Relaxed surfaces of CuMg30MnO32 (P4/mmm)

Miller indices refer to the conventional cell with roughly a = 8.5 Å, c = 8.5 Å. A slab's termination, or an adsorbate's site, needn't be the most stable one. Unless it was free, the lattice is the bulk crystal's, which may come from another functional.

A (100) slab (CuMg30MnO32, net moment 4 μB), relaxed in r2SCAN+U with the first 16 atoms held:
64
Lattice="8.39 0 0 0 8.4442 0 0 0 20.659" pbc="T T F"
Cu 0 0 5.865
O 2.077 0 5.924
Mn 4.195 0 5.896
O 6.314 0 5.925
O 0.002 2.113 5.928
O 4.197 2.117 5.925
O 2.094 4.222 5.935
O 6.296 4.222 5.935
O 4.193 6.327 5.925
O 8.389 6.331 5.928
Mg 2.072 2.104 5.976
Mg 6.319 2.104 5.976
Mg 0 4.222 5.976
Mg 4.195 4.222 5.977
Mg 2.071 6.341 5.976
Mg 6.318 6.34 5.976
Mg 2.068 0 8.066
O 4.195 0 8.08
Mg 6.322 0 8.066
Mg 0 2.079 8.059
O 2.099 2.106 8.055
Mg 4.195 2.104 8.063
O 6.292 2.106 8.056
O 0 4.222 8.056
Mg 2.092 4.222 8.057
O 4.195 4.222 8.055
Mg 6.298 4.222 8.057
O 2.098 6.338 8.056
Mg 4.195 6.34 8.063
O 6.291 6.338 8.055
Mg 0 6.365 8.059
O 0 0 8.165
Mg 0 0 10.2
O 2.106 0 10.177
Mg 4.195 0 10.181
O 6.284 0 10.177
O 0 2.121 10.173
Mg 2.096 2.11 10.174
O 4.195 2.114 10.161
Mg 6.294 2.11 10.174
Mg 0 4.222 10.168
O 2.099 4.222 10.156
Mg 4.195 4.222 10.168
O 6.291 4.222 10.156
O 0 6.324 10.173
Mg 2.096 6.334 10.174
O 4.195 6.33 10.16
Mg 6.294 6.334 10.174
Mg 4.195 2.113 12.249
Mg 2.098 4.222 12.247
Mg 6.292 4.222 12.247
Mg 4.195 6.331 12.249
O 0 0 12.304
Mg 2.1 0 12.256
O 4.195 0 12.299
Mg 6.29 0 12.256
Mg 0 2.116 12.253
O 2.099 2.114 12.292
O 6.291 2.114 12.292
O 0 4.222 12.294
O 4.195 4.222 12.286
Mg 0 6.328 12.253
O 2.099 6.331 12.292
O 6.291 6.331 12.292

A (100) slab with H added as an adsorbate (CuHMg30MnO32, net moment 5.8 μB), relaxed in r2SCAN+U with the first 16 atoms held:
65
Lattice="8.39 0 0 0 8.4442 0 0 0 20.659" pbc="T T F"
Cu 0 0 5.865
O 2.077 0 5.924
Mn 4.195 0 5.896
O 6.314 0 5.925
O 0.002 2.113 5.928
O 4.197 2.117 5.925
O 2.094 4.222 5.935
O 6.296 4.222 5.935
O 4.193 6.327 5.925
O 8.389 6.331 5.928
Mg 2.072 2.104 5.976
Mg 6.319 2.104 5.976
Mg 0 4.222 5.976
Mg 4.195 4.222 5.977
Mg 2.071 6.341 5.976
Mg 6.318 6.34 5.976
Mg 2.066 0 8.041
Mg 6.324 0 8.041
Mg 0.001 2.059 8.017
Mg 4.196 2.094 8.048
Mg 2.099 4.222 8.03
Mg 6.292 4.222 8.03
Mg 0 6.386 8.017
Mg 4.195 6.35 8.048
O 4.195 0 8.129
O 2.095 2.112 8.09
O 6.296 2.112 8.09
O 0.001 4.222 8.054
O 4.196 4.222 8.091
O 2.095 6.333 8.09
O 6.295 6.333 8.09
O 0 0 8.233
Mg 0.001 4.223 10.035
Mg 0 0 10.21
O 2.1 0 10.219
Mg 4.195 0 10.178
O 6.29 0 10.219
Mg 2.094 2.108 10.175
O 4.195 2.122 10.195
Mg 6.296 2.108 10.175
O 0 2.162 10.24
O 2.065 4.222 10.212
Mg 4.196 4.222 10.156
O 6.328 4.222 10.214
O 0 6.283 10.239
Mg 2.094 6.336 10.174
O 4.195 6.322 10.195
Mg 6.296 6.337 10.175
O 0 0 12.33
Mg 2.118 0 12.28
O 4.195 0 12.327
Mg 6.271 0 12.28
Mg 0 2.021 12.284
O 2.082 2.131 12.327
Mg 4.195 2.098 12.269
O 6.307 2.132 12.326
Mg 2.19 4.221 12.268
O 4.196 4.222 12.301
Mg 6.201 4.222 12.271
O 2.082 6.312 12.326
Mg 4.194 6.346 12.269
O 6.307 6.312 12.327
Mg -0.001 6.424 12.283
O 8.387 4.22 12.674
H 0.027 4.237 13.654

A (100) slab with H added as an adsorbate (CuHMg30MnO32, net moment 5 μB), relaxed in r2SCAN+U with the first 16 atoms held:
65
Lattice="8.39 0 0 0 8.4442 0 0 0 20.659" pbc="T T F"
O 0 0 5.869
Mg 2.098 0 5.911
O 4.195 0 5.866
Mg 6.292 0 5.911
Mg 0 2.112 5.909
O 2.097 2.112 5.868
Mg 4.195 2.111 5.909
O 6.293 2.112 5.868
O 0 4.222 5.865
Mg 2.098 4.222 5.907
O 4.195 4.222 5.866
Mg 6.292 4.222 5.907
Mg 0 6.332 5.909
O 2.097 6.333 5.868
Mg 4.195 6.333 5.909
O 6.293 6.333 5.868
O 2.107 0 7.961
Mg 4.203 0 7.983
O 6.281 0 7.995
Mg 8.377 0 7.961
O 0.005 2.118 7.991
Mg 2.096 2.118 7.979
O 4.191 2.11 8.003
Mg 6.295 2.111 7.996
O 2.102 4.222 8.008
Mg 4.2 4.222 7.995
O 6.29 4.222 8.001
Mg 8.387 4.222 7.997
O 0.005 6.326 7.991
Mg 2.096 6.327 7.979
O 4.191 6.334 8.003
Mg 6.295 6.333 7.996
O 0.024 0 9.992
Mg 2.063 0 9.977
O 4.148 0 10.103
Mg 6.326 0 10.122
Mg 0.002 2.073 10.13
O 2.1 2.066 10.133
Mg 4.198 2.099 10.123
O 6.293 2.1 10.107
O 0.01 4.222 10.083
Mg 2.095 4.223 10.099
O 4.19 4.222 10.088
Mg 6.3 4.222 10.104
Mg 4.198 6.344 10.123
O 6.293 6.344 10.107
Mg 0.002 6.371 10.13
O 2.1 6.378 10.132
O 6.255 0.002 12.224
Mg 6.336 2.112 12.196
O 0.027 2.185 12.233
Mg 2.076 2.198 12.202
O 4.179 2.167 12.237
O 2.109 4.223 12.211
Mg 4.219 4.222 12.174
O 6.295 4.222 12.213
Mg 8.379 4.222 12.17
Mg 2.076 6.248 12.204
O 0.027 6.259 12.231
O 4.182 6.277 12.238
Mg 6.337 6.332 12.196
Mn 4.267 0 12.331
Cu 8.286 0.001 12.339
O 2.177 8.439 12.733
H 1.888 0.002 13.655

A (100) slab with H added as an adsorbate (CuHMg30MnO32, net moment 5 μB), relaxed in r2SCAN+U with the first 16 atoms held:
65
Lattice="8.39 0 0 0 8.4442 0 0 0 20.659" pbc="T T F"
O 0 0 5.869
Mg 2.098 0 5.911
O 4.195 0 5.866
Mg 6.292 0 5.911
Mg 0 2.112 5.909
O 2.097 2.112 5.868
Mg 4.195 2.111 5.909
O 6.293 2.112 5.868
O 0 4.222 5.865
Mg 2.098 4.222 5.907
O 4.195 4.222 5.866
Mg 6.292 4.222 5.907
Mg 0 6.332 5.909
O 2.097 6.333 5.868
Mg 4.195 6.333 5.909
O 6.293 6.333 5.868
O 2.108 0 7.993
Mg 4.2 0 7.997
O 6.284 0 7.989
Mg 8.386 0 7.972
O 0.004 2.123 7.99
Mg 2.096 2.098 7.979
O 4.192 2.118 8.005
Mg 6.295 2.102 7.996
O 2.102 4.222 7.972
Mg 4.203 4.222 7.98
O 6.287 4.222 8.007
Mg 8.38 4.222 7.98
O 0.004 6.32 7.99
Mg 2.095 6.346 7.98
O 4.192 6.326 8.005
Mg 6.295 6.342 7.996
O 0.01 -0.001 9.985
Mg 2.089 4.222 9.974
Mg 2.064 0 10.114
O 4.188 0 10.082
Mg 6.332 0 10.13
Mg 0.001 2.071 10.13
O 2.099 2.144 10.129
Mg 4.196 2.097 10.127
O 6.292 2.112 10.111
O 0.033 4.221 10.087
O 4.155 4.222 10.114
Mg 6.295 4.222 10.093
O 2.098 6.3 10.129
Mg 4.196 6.347 10.127
O 6.292 6.332 10.112
Mg 0.001 6.373 10.131
Mg 8.284 4.222 12.15
O 2.114 0 12.231
O 6.28 0 12.244
Mg 2.049 1.994 12.193
Mg 6.346 2.082 12.202
O 0.027 2.26 12.232
Mg 4.29 4.222 12.174
O 6.28 4.221 12.203
O 0.028 6.183 12.234
Mg 6.346 6.36 12.203
Mg 2.048 6.45 12.193
Mn 4.213 -0.001 12.324
O 4.172 2.185 12.252
O 4.171 6.258 12.252
Cu 8.363 0.003 12.422
O 2.137 4.22 12.573
H 2.09 4.223 13.537

A (100) slab with H added as an adsorbate (CuHMg30MnO32, net moment 5 μB), relaxed in r2SCAN+U with the first 16 atoms held:
65
Lattice="8.39 0 0 0 8.4442 0 0 0 20.659" pbc="T T F"
Cu 0 0 5.865
O 2.077 0 5.924
Mn 4.195 0 5.896
O 6.314 0 5.925
O 0.002 2.113 5.928
O 4.197 2.117 5.925
O 2.094 4.222 5.935
O 6.296 4.222 5.935
O 4.193 6.327 5.925
O 8.389 6.331 5.928
Mg 2.072 2.104 5.976
Mg 6.319 2.104 5.976
Mg 0 4.222 5.976
Mg 4.195 4.222 5.977
Mg 2.071 6.341 5.976
Mg 6.318 6.34 5.976
Mg 2.067 0 8.021
Mg 6.323 0 8.022
Mg 0 2.072 8.021
Mg 4.195 2.099 8.049
Mg 2.093 4.222 8.048
Mg 6.297 4.222 8.048
Mg 4.195 6.345 8.048
Mg 0 6.372 8.021
O 4.195 0 8.124
O 2.096 2.105 8.08
O 6.295 2.105 8.08
O 0 4.222 8.084
O 4.195 4.222 8.074
O 2.095 6.339 8.08
O 6.295 6.339 8.08
O 0 0 8.18
Mg 0 0 10.124
O 2.074 0 10.233
Mg 4.195 0 10.169
O 6.316 0 10.233
O 0 2.091 10.224
Mg 2.094 2.106 10.174
O 4.195 2.11 10.183
Mg 6.296 2.106 10.174
Mg 0 4.222 10.151
O 2.093 4.222 10.177
Mg 4.195 4.222 10.158
O 6.296 4.222 10.177
Mg 2.094 6.338 10.174
O 4.195 6.334 10.183
Mg 6.296 6.338 10.174
O 0 6.353 10.224
Mg 2.196 0 12.281
O 4.195 0 12.307
Mg 6.195 0 12.281
O 2.09 2.105 12.311
Mg 4.195 2.132 12.261
O 6.3 2.105 12.312
Mg 0 2.217 12.277
O 0 4.222 12.3
Mg 2.117 4.222 12.256
O 4.195 4.222 12.296
Mg 6.274 4.222 12.256
Mg 0 6.228 12.276
O 2.09 6.339 12.312
Mg 4.195 6.312 12.26
O 6.3 6.339 12.311
O 8.389 8.443 12.572
H 8.388 8.443 13.559
